Crystal record: BaAlCuTe2Se (Cmc21)

This crystal was built from BaScCuTe3 (Cmcm; itself a constructed crystal) by replacing 33.3% of the Te by Se in an ordered pattern, then replacing Sc by Al.

The geometry is from r2SCAN (VASP, 520 eV cutoff) under symmetry constraints. Single-point runs followed with the hybrid HSE06 (VASP). Values from PBEsol (GPAW) and the machine-learned potential PET-OMat-S follow a separate relaxation.

Computing times, on virtual CPUs of a shared Intel Xeon server
Method | k-points | One run
r2SCAN (VASP) | 6×6×3 | not given
r2SCAN (GPAW) | 6×6×3 | 16 min on 8 CPUs
PBEsol (GPAW) | 6×6×3 | 2.9 min on 4 CPUs
HSE06 (VASP) | 4×4×1 | not given
PET-OMat-S | n/a | under 1 s on 1 CPU
One run is the wall time to compute the 12-atom cell from scratch, at fixed geometry with those k-points, plus any analysis of its bands, orbitals and charges, which differs between methods.

Spin-orbit coupling is left out of the properties listed below, though the crystal holds Te.

data_BaAlCuTe2Se
_symmetry_space_group_name_H-M 'Cmc21'
_symmetry_Int_Tables_number 36
_cell_length_a 4.104
_cell_length_b 14.249
_cell_length_c 11.447
_cell_angle_alpha 90
_cell_angle_beta 90
_cell_angle_gamma 90
loop_
_atom_site_label
_atom_site_fract_x
_atom_site_fract_y
_atom_site_fract_z
Al1 0 0.0151 0.0175
Cu1 0 0.4683 0.2527
Te1 0 0.0784 0.233
Se1 0 0.3847 0.4371
Te2 0 0.3798 0.0443
Ba1 0 0.2295 0.7654

Al has 2 Se at 2.66 and 3 Te at 2.63 to 2.83 Å.

At 0 K, PET-OMat-S finds a vibration that is very soft or unstable.

Property | Method and value
Band gap (eV) | r2SCAN gives 0.47, HSE06 gives 0.82, PBEsol gives 0.00
Formation energy (eV/atom) | r2SCAN gives −0.939, PBEsol gives −0.796, PET-OMat-S gives −0.784
Volume per atom (Å³) | r2SCAN gives 27.89, PBEsol gives 25.86, PET-OMat-S gives 27.77
Bulk modulus (GPa) | PET-OMat-S gives 19
Harmonic-mean electron mass (m_e) | r2SCAN gives 0.304
Harmonic-mean hole mass (m_e) | r2SCAN gives 0.78

In r2SCAN the gap is nearly direct; the valence edge is mainly Te p and Cu d.